Relaxed structures: Fm-3m LiH(100) on P4/nmm CaHI(001)

2 cells of LiH(100) on 1 of CaHI(001), with [010] along [100]; the film is strained by +0.5% and +0.5% in the plane and −0.1% along its normal. The learned potential PET-MAD placed the film on the substrate, for up to three pairs of terminations. DFT then relaxed up to 6 Å on each side of the interface, with the rest of the substrate held and the rest of the film rigid, and the same atoms of each slab alone.

The interface (6 Ca, 24 H, 6 I and 18 Li atoms), relaxed in r2SCAN+rVV10:
54
Lattice="4.0116 0 0 0 4.0116 0 0 0 56" pbc="T T F"
I 2.009 4.011 7.012
Ca 0.002 2.004 8.605
H 0.002 0 9.818
H 2.004 2.005 9.817
Ca 2.006 0 11.029
I 0 2.006 12.601
I 2.006 0 15.786
Ca 0 2.006 17.358
H 0 0 18.573
H 2.006 2.006 18.573
Ca 2.006 0 19.787
I 0 2.006 21.359
I 2.006 0 24.544
Ca 0 2.006 26.102
H 0 0.001 27.29
H 2.006 2.006 27.29
Ca 2.006 0.001 28.488
I 0 2.007 30.039
Li 2.004 0.019 33.248
H 4.01 0.018 33.177
H 2.004 2.024 33.177
Li 4.01 2.024 33.217
H 2.004 0.019 35.174
Li 4.009 0.019 35.174
Li 2.004 2.025 35.174
H 4.009 2.025 35.173
Li 2.003 0.019 37.163
H 4.009 0.019 37.156
H 2.003 2.025 37.156
Li 4.009 2.025 37.161
H 2.003 0.019 39.153
Li 4.009 0.019 39.153
Li 2.003 2.025 39.153
H 4.009 2.025 39.153
Li 2.003 0.019 41.146
H 4.009 0.019 41.146
H 2.003 2.025 41.146
Li 4.009 2.025 41.146
H 2.003 0.019 43.14
Li 4.009 0.019 43.14
Li 2.003 2.025 43.14
H 4.009 2.025 43.14
Li 2.003 0.019 45.134
H 4.009 0.019 45.134
H 2.003 2.025 45.134
Li 4.009 2.025 45.134
H 2.006 0.021 47.109
Li 4.01 0.02 47.112
H 0 2.027 47.109
Li 2.005 2.026 47.112
Li 2.007 0.019 49.029
Li 0.001 2.025 49.029
H 0.002 0.02 49.093
H 2.007 2.026 49.093

The strained slab of Fm-3m LiH(100) alone (18 H and 18 Li atoms), relaxed in r2SCAN+rVV10:
36
Lattice="4.0116 0 0 0 4.0116 0 0 0 30.24" pbc="T T F"
Li 2.004 0.023 7.21
H 4.01 0.023 7.16
H 2.004 2.029 7.16
Li 4.01 2.029 7.21
Li 4.008 0.023 9.148
Li 2.003 2.029 9.148
H 2.003 0.023 9.152
H 4.009 2.029 9.152
Li 2.002 0.022 11.131
H 4.008 0.022 11.133
H 2.002 2.028 11.133
Li 4.008 2.028 11.131
H 2.001 0.022 13.109
Li 4.007 0.022 13.109
Li 2.001 2.028 13.109
H 4.007 2.028 13.109
Li 2.001 0.022 15.103
H 4.007 0.022 15.103
H 2.001 2.028 15.103
Li 4.007 2.028 15.103
H 2.001 0.022 17.097
Li 4.007 0.022 17.097
Li 2.001 2.028 17.097
H 4.007 2.028 17.097
Li 2.001 0.022 19.091
H 4.007 0.022 19.091
H 2.001 2.028 19.091
Li 4.007 2.028 19.091
H 2.003 0.024 21.066
Li 4.008 0.023 21.069
Li 2.002 2.029 21.069
H 4.009 2.03 21.066
Li 2.004 0.022 22.986
H 4.011 0.023 23.05
H 2.005 2.029 23.05
Li 4.01 2.028 22.986
